Relaxed surfaces of TiMoC2 (I41/amd)

Miller indices refer to the conventional cell with roughly a = 4.3 Å, c = 8.6 Å. A slab's termination, or an adsorbate's site, needn't be the most stable one. Unless it was free, the lattice is the bulk crystal's, which may come from another functional.

A (001) slab (12 C, 6 Mo and 6 Ti atoms), relaxed in PBEsol:
24
Lattice="4.301 0 0 0 4.301 0 0 0 25.5065" pbc="T T F"
C 0 2.151 7.266
C 2.151 0 7.389
Ti 2.151 2.151 7.45
Mo 0 0 7.536
C 0 0 9.532
C 2.151 2.151 9.47
Ti 2.151 0 9.552
Mo 0 2.151 9.575
Ti 0 0 11.666
C 2.151 0 11.673
C 0 2.151 11.713
Mo 2.151 2.151 11.656
C 0 0 13.793
Ti 0 2.151 13.841
C 2.151 2.151 13.834
Mo 2.151 0 13.851
Mo 0 0 15.931
C 2.151 0 16.036
C 0 2.151 15.975
Ti 2.151 2.151 15.955
Mo 0 2.151 17.97
Ti 2.151 0 18.057
C 2.151 2.151 18.118
C 0 0 18.241

A (100) slab (20 C, 10 Mo and 10 Ti atoms), relaxed in PBEsol:
40
Lattice="4.301 0 0 0 8.5979 0 0 0 23.3021" pbc="T T F"
C 2.151 0.015 7.28
C 0 2.135 7.28
C 2.151 4.296 7.313
C 0 6.452 7.313
Ti 2.151 2.152 7.408
Ti 0 8.595 7.408
Mo 0 4.308 7.52
Mo 2.151 6.44 7.52
Mo 2.151 0.042 9.467
Mo 0 2.107 9.467
C 2.151 2.175 9.473
C 0 4.324 9.508
Ti 2.151 4.264 9.537
C 2.151 6.423 9.508
Ti 0 6.484 9.537
C 0 8.573 9.473
Ti 0 0.024 11.651
C 2.151 0.03 11.651
C 0 2.12 11.651
Ti 2.151 2.125 11.651
Mo 0 4.246 11.651
C 2.151 4.267 11.651
C 0 6.481 11.651
Mo 2.151 6.501 11.651
Mo 2.151 0.042 13.835
Mo 0 2.107 13.835
C 2.151 2.175 13.829
C 0 4.324 13.794
Ti 2.151 4.264 13.766
C 2.151 6.423 13.794
Ti 0 6.484 13.766
C 0 8.573 13.829
Mo 0 4.308 15.782
Mo 2.151 6.44 15.782
Ti 2.151 2.152 15.894
Ti 0 8.595 15.894
C 2.151 0.015 16.022
C 0 2.135 16.022
C 2.151 4.296 15.989
C 0 6.452 15.989
